Relaxed point defects in La2Te2S (Cmc21)

Each is one defect in a periodic cell, named by the atoms that it adds and removes. Nearby atoms may have rearranged, and its site needn't be the most stable one. Unless it was free, the lattice is the bulk crystal's, which may come from another functional.

La in place of one Te atom (La21S10Te19, charge -1), loosely relaxed in r2SCAN+rVV10:
50
Lattice="-9.0809 0 8.2223 -2.2702 -8.8855 -8.2223 2.2702 -8.8855 8.2223" pbc="T T T"
La -2.216 -9.706 -4.063
S -2.252 -7.066 -2.828
La -2.243 -4.148 -2.664
Te -4.524 -9.675 -1.597
Te -4.456 -5.232 -0.358
Te -2.25 -14.249 -0.172
La -6.828 -7.94 -0.03
La -2.254 -7.947 -0.01
La -4.537 -12.008 0.581
La -2.267 -3.034 0.932
La -0.006 -12.073 0.977
S -6.807 -10.551 1.287
S -2.292 -10.564 1.349
S 0.073 -1.655 1.371
Te -2.267 -16.991 2.441
Te -9.046 -7.989 2.45
Te -4.552 -7.922 2.444
Te 0.009 -7.965 2.483
Te -4.65 -12.382 3.808
Te -6.655 -3.496 3.805
Te -9.118 -12.379 3.866
La -6.813 -9.801 4.086
La -2.345 -9.796 4.106
Te -2.246 -3.475 4.093
La -4.558 -0.905 4.117
La -2.429 -14.614 4.578
La -8.937 -5.624 4.59
La -6.858 -14.576 4.725
La -4.53 -5.751 4.751
La 0.027 -5.735 4.782
S -4.609 -16.081 5.398
S -6.814 -7.216 5.42
S -2.234 -7.196 5.445
Te -0.034 -9.945 6.535
Te -4.572 -9.763 6.598
Te -6.795 -0.905 6.625
Te -9.084 -9.852 6.693
Te -9.16 -5.251 7.892
Te -6.843 -14.221 7.976
Te -4.539 -5.36 7.975
La -9.069 -16.856 8.233
La -6.835 -7.975 8.21
La -2.287 -7.966 8.21
La -4.552 -12.038 8.806
La -6.799 -3.161 8.852
S -2.342 -10.533 9.542
S -6.795 -10.59 9.587
Te -4.544 -7.952 10.697
La -6.738 -9.847 12.354
S -6.815 -7.221 13.683

La in place of one Te atom (La21S10Te19, charge +2, atomic moments summing to 0.5 μB), relaxed in r2SCAN+rVV10:
50
Lattice="-9.0809 0 8.2223 -2.2702 -8.8855 -8.2223 2.2702 -8.8855 8.2223" pbc="T T T"
La -2.309 -9.755 -4.16
S -2.231 -7.151 -2.816
Te -4.541 -9.716 -1.651
Te -2.234 -14.165 -0.303
Te -4.554 -5.436 -0.246
La -6.807 -7.952 -0.039
La -2.265 -8.036 -0.034
La -4.652 -12.015 0.56
La 0.016 -11.948 0.783
S -0.348 -1.545 0.835
La -2.267 -3.543 0.935
S -2.355 -10.656 1.27
S -6.876 -10.547 1.296
Te -2.244 -16.77 2.487
Te -4.576 -7.994 2.475
Te -0.003 -8.214 2.572
Te -9.043 -7.99 2.562
Te -6.581 -3.583 3.727
Te -4.678 -12.481 3.839
Te -9.162 -12.398 3.778
La -2.546 -9.905 3.976
La -6.87 -9.85 4.121
Te -2.305 -3.553 4.059
La -4.438 -0.872 4.076
Te 0.004 -12.063 4.524
La 0.032 -5.75 4.644
La -6.95 -14.689 4.833
La -2.288 -14.567 4.786
La -9.044 -5.652 4.798
La -4.447 -5.951 4.878
S -4.557 -16.041 5.39
S -6.872 -7.196 5.451
S -2.005 -7.482 5.595
Te -6.744 -0.825 6.533
Te -9.124 -9.872 6.621
Te -4.592 -9.614 6.56
La 0.037 -9.301 6.621
Te -6.72 -14.098 7.987
Te -4.706 -5.29 8.003
Te -9.032 -5.468 8.083
La -6.88 -8.013 8.226
La -8.869 -16.508 8.446
La -2.434 -7.596 8.458
La -4.342 -11.913 8.724
La -6.946 -3.006 8.801
S -1.872 -10.412 8.989
S -6.701 -10.642 9.49
Te -4.533 -8.029 10.746
La -6.542 -9.943 12.214
S -7.003 -7.454 13.8

La in place of one Te atom (La21S10Te19, charge +4, atomic moments summing to 0.5 μB), loosely relaxed in r2SCAN+rVV10:
50
Lattice="-9.0809 0 8.2223 -2.2702 -8.8855 -8.2223 2.2702 -8.8855 8.2223" pbc="T T T"
La -2.35 -9.476 -4.122
S -2.413 -6.924 -2.609
Te -4.458 -9.703 -1.492
Te -2.204 -14.23 -0.414
La -6.846 -7.935 0.085
La -2.31 -7.857 0.142
Te -4.68 -5.329 0.169
La -2.266 -3.182 0.671
La -4.454 -11.949 0.791
S -0.121 -1.49 1.279
S -1.824 -11.113 1.512
S -6.821 -10.48 1.454
La 0.093 -13.312 2.207
Te -0.009 -8.221 2.537
Te -2.206 -16.383 2.569
Te -4.445 -8.104 2.57
Te -9.155 -7.561 2.577
Te -2.208 -3.399 3.904
Te -4.671 -12.36 3.979
Te -6.775 -3.553 4.003
Te -9.122 -12.206 4.136
La -2.321 -9.885 4.133
La -6.761 -9.657 4.189
La -4.465 -0.886 4.175
La -0.003 -5.775 4.531
La -6.907 -14.717 4.651
La -4.337 -5.706 4.799
La -2.466 -14.418 5.208
Te 0.016 -11.952 5.332
La -8.984 -5.757 5.3
S -4.634 -16.07 5.507
S -2.098 -7.342 5.545
S -6.577 -7.068 5.573
Te -9.101 -9.007 6.434
Te -4.553 -9.744 6.732
Te -6.787 -0.881 6.664
La -9.148 -11.847 7.489
Te -6.858 -14.143 7.837
Te -4.485 -5.257 8.127
La -8.962 -16.726 8.219
La -6.76 -7.921 8.333
La -2.345 -7.741 8.358
Te -8.984 -5.36 8.502
La -6.827 -2.992 9
La -4.578 -11.864 9.074
S -2.084 -10.376 9.513
S -7.244 -11.033 9.648
Te -4.588 -8.215 10.725
La -6.75 -9.914 12.332
S -6.935 -7.346 13.64

La in place of one Te atom (La21S10Te19, charge +6, atomic moments summing to 0.6 μB), loosely relaxed in r2SCAN+rVV10:
50
Lattice="-9.0809 0 8.2223 -2.2702 -8.8855 -8.2223 2.2702 -8.8855 8.2223" pbc="T T T"
La -2.354 -9.43 -4.147
S -2.377 -6.771 -2.765
Te -4.443 -9.644 -1.511
Te -2.217 -14.18 -0.5
La -2.389 -7.737 0.033
La -6.855 -7.907 0.094
Te -4.702 -5.29 0.211
Te 0.089 -5.426 0.463
La -2.276 -3.149 0.734
La -4.47 -11.91 0.782
S -0.116 -1.459 1.275
S -6.836 -10.459 1.441
S -1.75 -11.305 1.609
Te -0.021 -8.384 2.324
La 0.072 -13.468 2.406
Te -2.184 -16.268 2.53
Te -4.404 -8.161 2.531
Te -9.144 -7.475 2.578
Te -2.179 -3.387 3.946
Te -4.707 -12.368 3.961
Te -6.738 -3.551 4.058
Te -9.139 -12.195 4.152
La -2.372 -9.923 4.175
La -6.763 -9.681 4.174
La -4.469 -0.897 4.204
La 0 -5.805 4.423
La -6.938 -14.724 4.606
La -4.293 -5.719 4.764
La -2.558 -14.4 5.263
Te 0.019 -11.935 5.352
La -8.867 -5.75 5.375
S -4.684 -16.075 5.502
S -2.043 -7.369 5.509
S -6.52 -7.106 5.541
Te -9.123 -8.992 6.44
Te -4.535 -9.777 6.735
Te -6.79 -0.857 6.68
La -9.162 -11.841 7.481
Te -6.895 -14.112 7.825
Te -4.47 -5.243 8.104
La -8.986 -16.713 8.186
La -6.676 -7.911 8.277
La -2.326 -7.724 8.348
La -6.824 -2.982 9.007
La -4.576 -11.828 9.133
S -2.079 -10.344 9.546
S -7.33 -11.163 9.756
Te -4.605 -8.264 10.703
La -6.707 -9.943 12.389
S -6.978 -7.364 13.594
